Relaxed point defects in BaNd2S4 (Pnma)

Each is one defect in a periodic cell, named by the atoms that it adds and removes. Nearby atoms may have rearranged, and its site needn't be the most stable one. Unless it was free, the lattice is the bulk crystal's, which may come from another functional.

Ba in place of one S atom (Ba13Nd24S47, charge +4), loosely relaxed in r2SCAN+rVV10:
84
Lattice="11.9398 0 0 0 12.6464 0 0 0 14.8705" pbc="T T T"
S 7.793 1.053 0.113
S 7.791 5.299 0.111
S 7.792 9.454 0.111
S 11.192 1.053 1.229
Nd 1.181 3.154 1.399
S 11.178 5.222 1.372
S 11.178 9.533 1.373
Nd 1.182 11.599 1.399
Nd 5.202 1.053 1.462
Nd 5.248 5.305 1.529
Nd 1.118 7.377 1.549
Nd 5.248 9.448 1.529
Ba 9.039 3.167 2.297
Ba 9.037 11.586 2.296
Ba 9.088 7.376 2.42
S 2.676 1.053 2.587
S 2.684 5.29 2.566
S 2.684 9.462 2.566
S 5.905 3.152 3.165
S 6.015 7.376 3.228
S 5.905 11.6 3.165
S 0.083 3.055 4.26
S 0.034 7.378 4.286
S 0.088 11.701 4.265
S 8.331 1.054 4.655
Ba 3.155 3.306 4.795
S 8.646 5.171 4.838
S 8.646 9.583 4.839
Ba 3.157 11.443 4.795
Ba 3.114 7.375 5.006
Nd 10.754 1.054 5.63
Nd 6.919 3.225 5.816
Nd 6.919 11.53 5.817
Nd 11.227 5.213 5.858
Nd 7.203 7.377 5.948
Nd 11.227 9.542 5.859
S 5.157 5.331 6.127
S 5.157 9.421 6.128
S 4.702 1.053 6.36
S 1.759 5.078 7.428
S 1.758 9.675 7.429
S 10.254 7.376 7.574
S 10.604 3.015 7.712
S 10.601 11.738 7.713
Ba 1.811 1.049 7.768
S 6.879 3.217 8.58
S 6.878 11.535 8.581
S 6.664 7.375 8.652
Nd 4.726 5.247 8.875
Nd 0.879 7.375 8.913
Nd 4.727 9.504 8.876
Nd 5.256 1.053 9.149
Ba 9.017 1.054 9.719
Nd 0.547 3.577 9.679
Nd 0.546 11.173 9.677
Ba 8.809 5.362 9.763
Ba 8.808 9.394 9.764
S 3.257 2.972 9.912
S 3.256 11.778 9.913
S 3.352 7.376 10.132
S 0.159 1.051 10.628
S 11.878 5.726 10.918
S 11.877 9.025 10.918
S 5.952 5.206 11.54
S 5.952 9.546 11.541
S 6.114 1.053 11.702
S 9.396 3.192 12.028
S 9.396 11.562 12.027
S 9.236 7.376 12.189
Ba 2.945 1.053 12.526
Ba 2.902 5.321 12.595
Ba 2.901 9.432 12.594
Nd 6.699 7.376 13.132
Nd 6.86 3.207 13.23
Nd 6.86 11.545 13.23
Nd 10.759 1.053 13.35
S 0.748 3.191 13.502
Nd 10.653 5.305 13.502
Nd 10.652 9.448 13.503
S 0.748 11.562 13.503
S 0.709 7.377 13.738
S 4.311 3.187 14.608
S 4.285 7.376 14.647
S 4.311 11.567 14.608

Ba in place of one S atom (Ba13Nd24S47, charge +3, atomic moments summing to 0.4 μB), relaxed in r2SCAN+rVV10:
84
Lattice="11.9398 0 0 0 12.6464 0 0 0 14.8705" pbc="T T T"
S 7.779 1.051 0.126
S 7.78 5.296 0.121
S 7.784 9.456 0.114
S 11.185 1.049 1.224
Nd 1.176 3.156 1.412
S 11.169 5.226 1.364
S 11.172 9.529 1.36
Nd 1.174 11.595 1.399
Nd 5.197 1.053 1.473
Nd 5.235 5.304 1.538
Nd 1.12 7.374 1.539
Nd 5.236 9.449 1.527
Ba 9.038 3.164 2.309
Ba 9.038 11.585 2.31
Ba 9.081 7.379 2.42
S 2.665 1.049 2.589
S 2.676 5.292 2.582
S 2.677 9.461 2.568
S 5.903 3.153 3.174
S 6.003 7.381 3.226
S 5.904 11.593 3.167
S 0.068 3.072 4.243
S 0.075 11.688 4.248
S 0.014 7.391 4.263
S 8.351 1.051 4.675
Ba 3.143 3.3 4.812
S 8.639 5.187 4.825
S 8.646 9.576 4.838
Ba 3.149 11.443 4.799
Ba 3.09 7.375 5.029
Nd 10.788 1.059 5.646
Nd 6.932 3.223 5.829
Nd 6.922 11.534 5.827
Nd 11.221 5.232 5.857
Nd 7.183 7.381 5.945
Nd 11.228 9.54 5.876
S 5.156 5.325 6.119
S 5.148 9.426 6.123
S 4.738 1.044 6.343
S 1.768 5.122 7.375
S 1.769 9.663 7.408
S 10.26 7.378 7.588
S 10.552 3.052 7.696
S 10.6 11.729 7.72
Ba 1.881 1.008 7.787
S 6.877 3.219 8.588
S 6.883 11.532 8.587
S 6.672 7.373 8.653
Nd 4.731 5.249 8.871
Nd 0.892 7.385 8.928
Nd 4.728 9.497 8.876
Nd 5.238 1.051 9.143
Nd 0.574 3.581 9.591
Ba 9 1.059 9.717
Nd 0.558 11.18 9.677
Ba 8.814 5.354 9.761
Ba 8.811 9.395 9.762
S 3.27 2.991 9.916
S 3.27 11.749 9.939
S 3.361 7.372 10.151
S 0.164 1.074 10.618
S 11.889 5.687 10.904
S 11.873 9.028 10.917
S 5.957 5.211 11.547
S 5.961 9.536 11.548
S 6.117 1.055 11.7
S 9.387 3.185 12.047
S 9.399 11.568 12.034
S 9.241 7.37 12.188
Ba 2.943 1.06 12.519
Ba 2.898 5.315 12.576
Ba 2.904 9.429 12.585
Nd 6.708 7.372 13.142
Nd 6.854 3.206 13.236
Nd 6.859 11.549 13.229
Nd 10.772 1.057 13.344
S 0.753 3.191 13.526
Nd 10.658 5.299 13.495
Nd 10.655 9.446 13.494
S 0.755 11.563 13.497
S 0.711 7.372 13.727
S 4.307 3.186 14.616
S 4.283 7.371 14.647
S 4.311 11.569 14.605

Ba in place of one Nd atom (Ba13Nd23S48, charge -1), relaxed in r2SCAN+rVV10:
84
Lattice="11.9398 0 0 0 12.6464 0 0 0 14.8705" pbc="T T T"
S 7.728 1.053 0.187
S 7.73 5.275 0.17
S 7.728 9.478 0.169
S 11.208 1.053 1.246
S 11.2 5.264 1.26
S 11.2 9.489 1.26
Nd 1.21 3.16 1.484
Nd 1.193 7.376 1.506
Nd 1.21 11.594 1.485
Nd 5.224 1.056 1.639
Nd 5.21 5.275 1.606
Nd 5.21 9.476 1.609
Ba 9.083 3.16 2.334
Ba 9.071 7.376 2.337
Ba 9.083 11.592 2.335
S 2.67 1.054 2.708
S 2.669 5.27 2.711
S 2.669 9.482 2.711
S 5.993 3.198 3.215
S 5.992 11.557 3.213
S 5.956 7.374 3.253
S 0.003 3.164 4.169
S 11.928 7.377 4.174
S 0.003 11.591 4.169
S 8.653 1.054 4.695
S 8.637 5.283 4.708
S 8.638 9.469 4.707
Ba 3.108 3.158 5.09
Ba 3.09 7.376 5.103
Ba 3.107 11.593 5.09
Nd 11.17 1.053 5.808
Nd 11.175 5.263 5.814
Nd 11.175 9.49 5.813
S 5.293 1.053 5.935
Nd 7.173 3.167 5.921
Nd 7.155 7.378 5.941
Nd 7.174 11.587 5.921
S 5.204 5.276 6.168
S 5.202 9.478 6.17
S 1.694 1.053 7.272
S 1.727 5.267 7.266
S 1.725 9.484 7.267
S 10.215 3.16 7.577
S 10.207 7.377 7.579
S 10.215 11.593 7.578
S 6.795 3.275 8.653
S 6.72 7.376 8.692
S 6.795 11.476 8.653
Ba 4.644 1.052 8.845
Nd 4.79 5.267 8.945
Nd 4.791 9.483 8.947
Nd 0.776 7.375 9.047
Nd 0.752 3.184 9.081
Nd 0.753 11.568 9.08
Ba 8.787 1.053 9.76
Ba 8.856 5.293 9.771
Ba 8.857 9.461 9.771
S 3.308 7.375 10.155
S 3.221 3.322 10.252
S 3.221 11.428 10.251
S 11.93 1.052 10.685
S 11.92 5.299 10.699
S 11.919 9.451 10.698
S 5.993 5.276 11.635
S 5.993 9.475 11.637
S 5.996 1.054 11.697
S 9.27 3.159 12.159
S 9.272 7.377 12.183
S 9.272 11.593 12.159
Ba 2.881 1.052 12.511
Ba 2.863 5.3 12.565
Ba 2.863 9.453 12.566
Nd 6.732 3.159 13.268
Nd 6.737 7.375 13.261
Nd 6.733 11.594 13.266
Nd 10.743 1.053 13.366
Nd 10.729 5.264 13.382
Nd 10.729 9.489 13.383
S 0.743 3.162 13.611
S 0.723 7.376 13.635
S 0.743 11.59 13.612
S 4.219 3.158 14.725
S 4.231 7.376 14.718
S 4.221 11.595 14.727

Nd in place of one S atom (Ba12Nd25S47, charge +1, atomic moments summing to 0.9 μB), loosely relaxed in r2SCAN+rVV10:
84
Lattice="11.9398 0 0 0 12.6464 0 0 0 14.8705" pbc="T T T"
S 7.764 1.054 0.123
S 7.725 5.259 0.12
S 7.722 9.498 0.124
Nd 5.178 1.048 1.312
S 11.269 1.054 1.314
S 11.243 5.244 1.282
S 11.242 9.508 1.281
Nd 1.246 3.158 1.518
Nd 5.193 5.321 1.55
Nd 1.22 7.377 1.482
Nd 1.242 11.595 1.52
Nd 5.195 9.441 1.556
Ba 9.092 7.377 2.268
Ba 9.102 3.164 2.354
Ba 9.1 11.592 2.352
S 2.685 5.267 2.729
S 2.684 9.484 2.731
S 2.873 1.052 2.919
S 6.059 3.283 3.15
S 5.968 7.376 3.234
S 6.052 11.476 3.169
S 11.904 3.141 4.194
S 0.052 7.378 4.175
S 11.894 11.616 4.192
Nd 5.611 1.067 4.543
S 8.684 5.351 4.631
S 8.683 9.404 4.621
S 8.45 1.057 4.825
Ba 3.15 7.372 5.097
Ba 2.92 3.305 5.231
Ba 2.909 11.445 5.229
Nd 11.093 1.054 5.833
Nd 11.174 5.306 5.795
Nd 11.167 9.448 5.797
Nd 7.194 7.382 5.944
Nd 7.457 3.407 6.214
S 5.272 5.239 6.192
S 5.261 9.503 6.19
Nd 7.433 11.346 6.199
S 1.692 1.054 7.25
S 1.7 5.299 7.313
S 1.693 9.451 7.311
S 10.146 3.194 7.595
S 10.172 7.376 7.584
S 10.147 11.565 7.592
S 6.706 7.371 8.696
S 6.661 3.149 8.8
S 6.655 11.611 8.788
Nd 4.727 1.053 8.87
Nd 4.751 5.285 8.93
Nd 4.754 9.468 8.931
Nd 0.729 3.156 9.072
Nd 0.722 7.377 9.1
Nd 0.725 11.597 9.072
Ba 8.802 1.054 9.811
Ba 8.818 5.286 9.816
Ba 8.816 9.47 9.805
S 3.277 3.158 10.104
S 3.278 7.377 10.147
S 3.276 11.595 10.101
S 11.907 1.053 10.7
S 11.917 5.252 10.713
S 11.915 9.499 10.712
S 5.925 1.052 11.596
S 5.939 5.291 11.608
S 5.942 9.468 11.603
S 9.294 11.596 12.149
S 9.293 3.156 12.152
S 9.29 7.379 12.165
Ba 2.826 1.053 12.462
Ba 2.828 5.267 12.509
Ba 2.83 9.488 12.507
Nd 6.747 3.176 13.18
Nd 6.751 7.378 13.23
Nd 6.752 11.576 13.182
Nd 10.731 1.052 13.431
Nd 10.732 5.262 13.414
Nd 10.736 9.492 13.412
S 0.738 3.149 13.643
S 0.727 7.377 13.615
S 0.74 11.605 13.642
S 4.198 3.174 14.647
S 4.197 11.574 14.647
S 4.204 7.381 14.675

Nd in place of one S atom (Ba12Nd25S47, charge +3), relaxed in r2SCAN+rVV10:
84
Lattice="11.9398 0 0 0 12.6464 0 0 0 14.8705" pbc="T T T"
S 7.766 1.055 0.117
S 7.71 5.255 0.142
S 7.71 9.501 0.144
Nd 5.189 1.055 1.185
S 11.271 1.054 1.326
S 11.241 5.25 1.288
S 11.241 9.504 1.288
Nd 1.229 3.173 1.517
Nd 5.181 5.342 1.544
Nd 1.224 7.377 1.487
Nd 5.181 9.413 1.545
Nd 1.23 11.581 1.518
Ba 9.108 3.171 2.318
Ba 9.091 7.376 2.277
Ba 9.108 11.583 2.318
S 2.688 5.259 2.745
S 2.687 9.495 2.745
S 2.934 1.053 2.943
S 6.055 3.274 3.192
S 5.956 7.377 3.24
S 6.057 11.479 3.194
S 11.89 3.144 4.192
S 0.044 7.377 4.174
S 11.892 11.611 4.193
Nd 5.482 1.054 4.392
S 8.663 5.333 4.668
S 8.663 9.421 4.667
S 8.376 1.055 4.842
Ba 3.144 7.377 5.105
Ba 2.89 3.358 5.254
Ba 2.891 11.397 5.255
Nd 11.132 1.054 5.815
Nd 11.175 5.325 5.808
Nd 11.176 9.429 5.807
Nd 7.149 7.377 5.928
Nd 7.481 3.392 6.212
S 5.273 5.211 6.188
S 5.273 9.542 6.188
Nd 7.482 11.363 6.21
S 1.7 1.054 7.215
S 1.692 5.307 7.311
S 1.692 9.446 7.311
S 10.125 3.187 7.569
S 10.18 7.378 7.593
S 10.124 11.567 7.568
S 6.708 7.376 8.675
S 6.683 3.145 8.787
S 6.682 11.609 8.785
Nd 4.77 1.052 8.937
Nd 4.758 5.288 8.934
Nd 4.759 9.464 8.934
Nd 0.734 3.168 9.083
Nd 0.714 7.377 9.114
Nd 0.734 11.586 9.082
Ba 8.822 1.054 9.826
Ba 8.823 5.297 9.83
Ba 8.823 9.458 9.831
S 3.282 3.152 10.095
S 3.281 7.377 10.134
S 3.281 11.601 10.095
S 11.919 1.052 10.686
S 11.922 5.245 10.712
S 11.921 9.508 10.712
S 5.924 1.053 11.609
S 5.947 5.299 11.598
S 5.948 9.457 11.597
S 9.302 3.157 12.158
S 9.29 7.377 12.18
S 9.301 11.596 12.158
Ba 2.808 1.053 12.46
Ba 2.826 5.271 12.496
Ba 2.828 9.484 12.495
Nd 6.762 3.202 13.161
Nd 6.753 7.378 13.235
Nd 6.763 11.552 13.164
Nd 10.743 1.053 13.43
Nd 10.746 5.265 13.413
Nd 10.747 9.489 13.414
S 0.744 3.152 13.649
S 0.735 7.377 13.62
S 0.745 11.602 13.649
S 4.197 3.19 14.655
S 4.196 7.378 14.687
S 4.197 11.566 14.657

Nd in place of one S atom (Ba12Nd25S47, charge +5), loosely relaxed in r2SCAN+rVV10:
84
Lattice="11.9398 0 0 0 12.6464 0 0 0 14.8705" pbc="T T T"
S 7.816 1.067 0.082
S 7.738 9.484 0.102
S 7.75 5.296 0.157
Nd 5.215 1.03 1.062
S 11.284 9.516 1.343
S 11.316 1.079 1.381
S 11.275 5.285 1.359
Nd 1.254 7.388 1.547
Nd 1.262 3.204 1.595
Nd 5.204 5.364 1.594
Nd 5.206 9.396 1.56
Nd 1.248 11.595 1.561
Ba 9.182 3.19 2.286
Ba 9.114 7.445 2.298
Ba 9.163 11.598 2.32
S 2.741 5.268 2.836
S 2.735 9.519 2.785
S 3.006 1.084 2.938
S 6.138 11.524 3.038
S 6.166 3.275 3.164
S 5.986 7.394 3.301
S 0.09 7.417 4.244
S 11.921 11.641 4.243
Nd 5.523 1.049 4.27
S 0.016 3.167 4.293
S 8.733 5.416 4.629
S 8.659 9.523 4.74
S 8.468 1.05 4.755
Ba 3.203 7.407 5.144
Ba 2.876 11.435 5.306
Ba 2.982 3.345 5.386
Nd 11.136 1.065 5.849
Nd 11.227 5.368 5.837
Nd 11.18 9.468 5.846
Nd 7.595 3.444 6.003
Nd 7.208 7.455 5.987
S 5.307 9.642 6.217
Nd 7.489 11.472 6.312
S 5.427 5.169 6.377
S 5.611 1.493 6.837
S 1.657 1.048 7.316
S 1.742 5.337 7.387
S 1.697 9.479 7.372
S 10.147 7.397 7.612
S 10.094 11.604 7.633
S 9.941 3.222 7.653
S 6.659 7.407 8.718
S 6.669 11.573 8.923
Nd 4.576 5.464 9.015
Nd 4.74 9.476 8.965
Nd 0.738 3.186 9.148
Nd 0.657 11.583 9.146
Nd 0.669 7.414 9.154
Nd 4.595 0.854 9.292
Ba 8.841 1.03 9.889
Ba 8.861 5.386 9.875
Ba 8.809 9.456 9.876
S 3.322 3.186 10.133
S 3.217 7.449 10.22
S 3.168 11.484 10.272
S 11.919 1.086 10.744
S 11.926 5.269 10.755
S 11.884 9.502 10.774
S 6.001 5.221 11.475
S 5.976 1.147 11.64
S 5.904 9.432 11.632
S 9.325 3.185 12.135
S 9.293 7.381 12.202
S 9.318 11.613 12.166
Ba 2.733 1.083 12.583
Ba 2.806 5.282 12.569
Ba 2.785 9.459 12.613
Nd 6.786 11.515 13.142
Nd 6.838 3.266 13.223
Nd 6.75 7.363 13.217
Nd 10.723 1.071 13.493
Nd 10.738 5.288 13.479
Nd 10.719 9.496 13.475
S 0.729 3.18 13.719
S 0.712 7.378 13.685
S 0.716 11.616 13.704
S 4.215 11.556 14.624
S 4.235 3.232 14.672
S 4.22 7.353 14.71

Nd in place of one S atom (Ba12Nd25S47, charge -1), relaxed in r2SCAN+rVV10:
84
Lattice="11.9398 0 0 0 12.6464 0 0 0 14.8705" pbc="T T T"
S 7.756 1.058 0.14
S 7.725 5.258 0.14
S 7.721 9.491 0.127
Nd 5.167 1.055 1.306
S 11.248 1.054 1.317
S 11.229 5.235 1.278
S 11.233 9.509 1.273
Nd 1.24 3.157 1.524
Nd 1.219 7.369 1.476
Nd 5.183 9.431 1.539
Nd 1.237 11.594 1.52
Nd 5.195 5.311 1.564
Ba 9.09 7.379 2.274
Ba 9.091 3.165 2.373
Ba 9.086 11.59 2.353
S 2.686 5.274 2.726
S 2.682 9.474 2.724
S 2.869 1.038 2.917
S 6.011 11.507 3.122
S 6.015 3.234 3.192
S 5.975 7.378 3.238
S 11.911 3.14 4.196
S 0.058 7.383 4.171
S 11.89 11.622 4.191
Nd 5.676 1.008 4.632
S 8.695 5.364 4.626
S 8.692 9.419 4.589
S 8.432 1.035 4.884
Ba 3.176 7.38 5.086
Ba 2.936 3.31 5.202
Ba 2.899 11.43 5.204
Nd 11.171 5.309 5.797
Nd 11.15 9.446 5.801
Nd 11.074 1.05 5.866
Nd 7.237 7.415 5.989
Nd 7.421 3.442 6.168
S 5.273 5.287 6.17
S 5.253 9.516 6.189
Nd 7.466 11.309 6.246
S 1.739 1.052 7.237
S 1.717 5.299 7.298
S 1.69 9.448 7.291
S 10.144 3.212 7.595
S 10.165 7.378 7.581
S 10.156 11.552 7.61
S 6.714 7.37 8.729
Nd 4.687 1.052 8.833
S 6.664 3.136 8.774
S 6.661 11.627 8.822
Nd 4.757 5.275 8.905
Nd 4.774 9.473 8.93
Nd 0.745 3.154 9.047
Nd 0.734 11.605 9.049
Nd 0.732 7.376 9.086
Ba 8.787 1.063 9.816
Ba 8.811 5.273 9.803
Ba 8.82 9.479 9.799
S 3.275 3.163 10.119
S 3.281 7.378 10.137
S 3.271 11.584 10.108
S 11.912 1.056 10.688
S 11.912 5.249 10.698
S 11.921 9.496 10.706
S 5.935 1.06 11.601
S 5.939 5.286 11.607
S 5.941 9.47 11.619
S 9.287 3.153 12.163
S 9.285 7.378 12.158
S 9.291 11.607 12.16
Ba 2.845 1.053 12.468
Ba 2.837 5.269 12.504
Ba 2.835 9.485 12.507
Nd 6.74 3.176 13.199
Nd 6.751 7.369 13.239
Nd 6.747 11.585 13.198
Nd 10.734 1.057 13.431
Nd 10.729 5.263 13.407
Nd 10.734 9.493 13.402
S 0.746 3.151 13.644
S 0.73 7.374 13.61
S 0.743 11.611 13.642
S 4.192 3.185 14.639
S 4.189 11.575 14.626
S 4.202 7.365 14.662

Nd in place of one S atom (Ba12Nd25S47, charge +2, atomic moments summing to 0.6 μB), loosely relaxed in r2SCAN+rVV10:
84
Lattice="11.9398 0 0 0 12.6464 0 0 0 14.8705" pbc="T T T"
S 7.764 1.052 0.111
S 7.719 5.253 0.128
S 7.717 9.503 0.133
Nd 5.185 1.046 1.245
S 11.268 1.053 1.323
S 11.249 5.246 1.286
S 11.246 9.51 1.289
Nd 1.242 3.162 1.524
Nd 1.228 7.379 1.484
Nd 1.237 11.592 1.528
Nd 5.195 5.318 1.563
Nd 5.199 9.438 1.572
Ba 9.112 3.166 2.341
Ba 9.101 7.376 2.262
Ba 9.104 11.589 2.342
S 2.689 5.264 2.737
S 2.689 9.491 2.739
S 2.914 1.055 2.938
S 6.07 3.234 3.154
S 5.97 7.373 3.236
S 6.054 11.535 3.171
S 11.897 3.138 4.198
S 0.059 7.375 4.176
S 11.898 11.621 4.196
Nd 5.52 1.077 4.581
S 8.686 5.357 4.634
S 8.689 9.395 4.634
S 8.395 1.057 4.874
Ba 3.149 7.377 5.1
Ba 2.902 3.333 5.244
Ba 2.908 11.419 5.242
Nd 11.097 1.054 5.836
Nd 11.175 5.316 5.802
Nd 11.183 9.444 5.798
Nd 7.18 7.375 5.931
Nd 7.459 3.427 6.197
S 5.267 5.24 6.181
S 5.265 9.503 6.177
Nd 7.447 11.331 6.183
S 1.688 1.057 7.238
S 1.7 5.302 7.312
S 1.706 9.449 7.313
S 10.143 3.195 7.586
S 10.181 7.38 7.586
S 10.143 11.557 7.581
S 6.703 7.374 8.678
S 6.664 3.142 8.781
S 6.658 11.611 8.771
Nd 4.728 1.053 8.894
Nd 4.749 5.284 8.927
Nd 4.746 9.466 8.922
Nd 0.726 3.161 9.081
Nd 0.72 7.377 9.108
Nd 0.728 11.592 9.074
Ba 8.804 1.051 9.805
Ba 8.818 5.291 9.815
Ba 8.815 9.464 9.811
S 3.275 3.158 10.103
S 3.281 7.375 10.142
S 3.276 11.595 10.101
S 11.908 1.05 10.693
S 11.917 5.253 10.714
S 11.917 9.504 10.711
S 5.919 1.051 11.599
S 5.94 5.293 11.6
S 5.941 9.46 11.594
S 9.299 3.155 12.144
S 9.3 11.595 12.144
S 9.29 7.379 12.168
Ba 2.811 1.052 12.455
Ba 2.823 5.271 12.503
Ba 2.825 9.483 12.501
Nd 6.758 3.187 13.16
Nd 6.751 7.378 13.229
Nd 6.76 11.561 13.158
Nd 10.732 1.052 13.43
Nd 10.734 5.262 13.415
Nd 10.739 9.491 13.415
S 0.74 3.149 13.65
S 0.727 7.377 13.618
S 0.743 11.604 13.652
S 4.202 3.176 14.653
S 4.209 7.38 14.694
S 4.203 11.572 14.653

Nd in place of one S atom (Ba12Nd25S47, charge +4, atomic moments summing to 0.3 μB), loosely relaxed in r2SCAN+rVV10:
84
Lattice="11.9398 0 0 0 12.6464 0 0 0 14.8705" pbc="T T T"
S 7.829 1.069 0.101
S 7.758 9.482 0.119
S 7.755 5.303 0.173
Nd 5.213 1.031 1.015
S 11.272 9.511 1.345
S 11.307 1.083 1.383
S 11.267 5.285 1.352
Nd 1.249 7.394 1.547
Nd 5.198 9.398 1.546
Nd 1.255 3.207 1.587
Nd 5.194 5.372 1.585
Nd 1.243 11.595 1.567
Ba 9.115 7.419 2.344
Ba 9.169 11.601 2.341
Ba 9.169 3.199 2.353
S 2.729 5.277 2.821
S 2.734 9.528 2.791
S 3.004 1.08 2.894
S 6.15 11.508 3.016
S 6.16 3.332 3.164
S 5.985 7.403 3.283
Nd 5.543 1.071 4.181
S 0.074 7.407 4.246
S 11.93 11.641 4.249
S 0.012 3.168 4.272
S 8.691 5.362 4.721
S 8.447 1.072 4.805
S 8.659 9.517 4.751
Ba 3.185 7.412 5.149
Ba 2.901 11.475 5.331
Ba 2.971 3.333 5.363
Nd 11.127 1.077 5.857
Nd 11.205 5.347 5.855
Nd 11.183 9.466 5.855
Nd 7.189 7.438 5.979
Nd 7.501 3.407 6.199
S 5.297 9.631 6.22
S 5.346 5.22 6.294
Nd 7.463 11.471 6.305
S 5.445 1.35 6.729
S 1.634 1.058 7.313
S 1.74 5.324 7.378
S 1.703 9.49 7.373
S 10.165 7.398 7.625
S 10.095 11.605 7.631
S 10.039 3.211 7.653
S 6.683 7.404 8.711
S 6.694 11.584 8.927
Nd 4.666 5.389 8.982
Nd 4.751 9.474 8.967
Nd 0.732 3.186 9.137
Nd 0.668 11.6 9.145
Nd 0.693 7.401 9.151
Nd 4.678 0.926 9.302
Ba 8.837 1.077 9.875
Ba 8.835 5.339 9.852
Ba 8.83 9.453 9.863
S 3.312 3.19 10.154
S 3.257 7.413 10.189
S 3.202 11.53 10.239
S 11.921 1.089 10.754
S 11.927 5.269 10.757
S 11.908 9.503 10.773
S 5.991 5.257 11.535
S 5.921 9.435 11.63
S 5.978 1.129 11.71
S 9.327 3.185 12.152
S 9.298 7.382 12.189
S 9.33 11.614 12.153
Ba 2.815 5.292 12.548
Ba 2.733 1.083 12.566
Ba 2.793 9.462 12.573
Nd 6.812 11.506 13.15
Nd 6.84 3.282 13.231
Nd 6.767 7.369 13.228
Nd 10.722 1.071 13.494
Nd 10.739 5.293 13.47
Nd 10.72 9.494 13.473
S 0.729 3.182 13.714
S 0.718 7.385 13.682
S 0.72 11.612 13.706
S 4.215 11.545 14.608
S 4.228 3.241 14.66
S 4.211 7.367 14.7
